Relaxed point defects in FeSi (Pnma)

Each is one defect in a periodic cell, named by the atoms that it adds and removes. Nearby atoms may have rearranged, and its site needn't be the most stable one. Unless it was free, the lattice is the bulk crystal's, which may come from another functional.

As in place of one Fe atom (AsFe31Si32, net moment 2.1 μB), relaxed in r2SCAN:
64
Lattice="-5.4133 5.8912 -5.9966 10.8266 0 11.9932 0.0368 0 -12.0268" pbc="T T T"
Fe -2.606 5.102 -13.881
Si -1.68 3.638 -12.342
Si -3.662 5.104 -11.707
As 0.065 0.739 -10.961
Fe 0.099 3.752 -10.879
Fe -2.674 3.708 -10.162
Si -0.968 5.197 -9.417
Si -1.014 2.444 -9.251
Si 1.025 3.679 -8.641
Si 1.191 0.739 -8.391
Fe 2.807 2.266 -7.885
Fe -2.671 5.102 -7.874
Fe 2.701 5.122 -7.91
Fe -0.005 2.199 -7.178
Fe -0.067 5.151 -7.133
Si -1.689 3.559 -6.365
Si 3.675 0.739 -6.338
Si 3.734 3.73 -6.346
Si 1.751 2.265 -5.711
Si -3.585 4.974 -5.712
Si 1.755 5.168 -5.646
Fe 5.471 0.739 -4.901
Fe 5.513 3.617 -4.882
Fe 0.064 3.677 -4.881
Fe 0.142 0.739 -4.828
Fe 2.663 0.739 -4.165
Fe 2.739 3.66 -4.165
Fe -2.695 3.615 -4.126
Si -0.996 5.168 -3.464
Si 4.445 2.171 -3.419
Si -0.947 2.201 -3.323
Si 4.398 4.925 -3.254
Si 6.44 0.738 -2.669
Si 0.992 3.709 -2.647
Si 6.439 3.689 -2.643
Si 1.014 0.739 -2.531
Fe 8.114 2.246 -1.914
Fe 2.742 2.267 -1.877
Fe 2.653 5.231 -1.866
Fe -0.096 5.183 -1.17
Fe 5.408 5.17 -1.182
Fe -0.014 2.22 -1.095
Fe 5.347 2.217 -1.135
Si 9.056 0.739 -0.554
Si 3.724 3.81 -0.368
Si 3.628 0.739 -0.338
Si 1.827 2.396 0.285
Si 1.716 5.235 0.344
Si 7.169 2.2 0.351
Fe 5.477 0.738 1.068
Fe 5.478 3.69 1.116
Fe 2.653 0.739 1.833
Fe 8.258 0.738 1.852
Fe 2.72 3.754 1.871
Si 4.417 2.2 2.532
Si 4.467 5.168 2.673
Si 6.391 0.738 3.272
Si 6.405 3.659 3.35
Fe 8.067 2.137 4.13
Fe 5.317 2.186 4.826
Fe 5.399 5.148 4.901
Si 9.16 0.739 5.642
Si 7.13 2.132 6.339
Fe 8.178 0.739 7.864

As in place of one Si atom (AsFe32Si31, net moment 0.3 μB), relaxed in r2SCAN:
64
Lattice="-5.4133 5.8912 -5.9966 10.8266 0 11.9932 0.0368 0 -12.0268" pbc="T T T"
Fe -2.661 5.104 -13.895
Si -1.689 3.674 -12.344
Si -3.65 5.145 -11.685
Fe 0.092 0.738 -10.901
Fe 0.111 3.705 -10.891
Fe -2.685 3.714 -10.14
Si -0.978 2.264 -9.432
Si -0.958 5.172 -9.407
As 1.047 0.739 -8.63
Si 1.008 3.744 -8.646
Fe 2.749 2.266 -7.899
Fe -2.696 5.153 -7.879
Fe 2.755 5.177 -7.877
Fe -0.042 2.24 -7.149
Fe -0.043 5.175 -7.139
Si 3.718 0.741 -6.385
Si -1.717 3.691 -6.343
Si 3.725 3.693 -6.349
Si 1.762 2.225 -5.688
Si -3.676 5.146 -5.655
Si 1.752 5.158 -5.649
Fe 0.101 0.739 -4.886
Fe 5.506 0.738 -4.902
Fe 0.079 3.674 -4.884
Fe 5.525 3.664 -4.894
Fe 2.723 0.739 -4.161
Fe -2.693 3.677 -4.126
Fe 2.729 3.654 -4.144
Si -0.964 2.206 -3.389
Si 4.456 2.196 -3.409
Si 4.435 5.105 -3.434
Si -0.967 5.156 -3.398
Si 6.428 0.738 -2.653
Si 0.998 0.739 -2.62
Si 6.422 3.624 -2.648
Si 0.991 3.684 -2.629
Fe 2.718 2.216 -1.883
Fe 8.169 2.19 -1.881
Fe 2.731 5.168 -1.878
Fe 5.373 5.128 -1.152
Fe -0.062 2.202 -1.127
Fe 5.371 2.194 -1.143
Fe -0.058 5.152 -1.135
Si 3.688 0.739 -0.346
Si 9.12 0.738 -0.333
Si 3.696 3.678 -0.347
Si 1.737 2.223 0.342
Si 7.165 2.21 0.347
Si 1.74 5.171 0.34
Fe 5.491 0.739 1.116
Fe 5.492 3.694 1.113
Fe 2.742 0.738 1.845
Fe 8.163 0.738 1.878
Fe 2.721 3.691 1.871
Si 4.446 2.212 2.601
Si 4.45 5.163 2.608
Si 6.395 0.739 3.366
Si 6.404 3.684 3.369
Fe 8.145 2.2 4.119
Fe 5.358 2.217 4.861
Fe 5.351 5.167 4.87
Si 9.119 0.737 5.654
Si 7.153 2.197 6.336
Fe 8.145 0.739 7.871
